Relaxed crystal structures

TiMoPd6 (Pmm2), relaxed in r2SCAN:
{"group": "Pmm2", "cell": {"a": 4.503, "b": 5.449, "c": 4.83}, "sites": [["Ti", "1a", 0, 0, 0], ["Mo", "1d", 0.5, 0.5, 0.3127], ["Pd", "1b", 0, 0.5, 0.0036], ["Pd", "1c", 0.5, 0, 0.3163], ["Pd", "2g", 0, 0.2509, 0.4922], ["Pd", "2h", 0.5, 0.2521, 0.8206]]}

Pd6BiSb (Pmma), relaxed in r2SCAN:
{"group": "Pmma", "cell": {"a": 9.357, "b": 5.795, "c": 4.94}, "sites": [["Pd", "2a", 0, 0, 0], ["Pd", "2f", 0.25, 0.5, 0.36], ["Pd", "4h", 0, 0.2435, 0.5], ["Pd", "4k", 0.25, 0.2441, 0.8483], ["Bi", "2b", 0, 0.5, 0], ["Sb", "2e", 0.25, 0, 0.3614]]}

NbPd2Pt (Pmmn), relaxed in r2SCAN:
{"group": "Pmmn", "origin": 2, "cell": {"a": 4.578, "b": 5.494, "c": 4.91}, "sites": [["Nb", "2a", 0.25, 0.25, 0.1483], ["Pd", "4e", 0.25, 0.5001, 0.6558], ["Pt", "2b", 0.25, 0.75, 0.1523]]}

NbPd2Pt (I4/mmm), relaxed in r2SCAN:
{"group": "I4/mmm", "cell": {"a": 3.889, "c": 8.147}, "sites": [["Nb", "2a", 0, 0, 0], ["Pt", "2b", 0, 0, 0.5], ["Pd", "4d", 0, 0.5, 0.25]]}

TiPd2Cu (I4/mmm), relaxed in r2SCAN:
{"group": "I4/mmm", "cell": {"a": 3.894, "c": 7.42}, "sites": [["Ti", "2a", 0, 0, 0], ["Pd", "4d", 0, 0.5, 0.25], ["Cu", "2b", 0, 0, 0.5]]}

ZrPd2Cu (I4/mmm), relaxed in r2SCAN:
{"group": "I4/mmm", "cell": {"a": 3.975, "c": 7.844}, "sites": [["Zr", "2a", 0, 0, 0], ["Pd", "4d", 0, 0.5, 0.25], ["Cu", "2b", 0, 0, 0.5]]}

ZrPd2Cu (Pmmn), relaxed in r2SCAN:
{"group": "Pmmn", "origin": 2, "cell": {"a": 4.591, "b": 5.566, "c": 4.865}, "sites": [["Zr", "2a", 0.25, 0.25, 0.1551], ["Pd", "4e", 0.25, 0.5001, 0.6726], ["Cu", "2b", 0.25, 0.75, 0.1902]]}

TiPd2Cu (Pmmn), relaxed in r2SCAN:
{"group": "Pmmn", "origin": 2, "cell": {"a": 4.441, "b": 5.463, "c": 4.653}, "sites": [["Ti", "2a", 0.25, 0.25, 0.1618], ["Pd", "4e", 0.25, 0.5001, 0.6822], ["Cu", "2b", 0.25, 0.75, 0.1812]]}
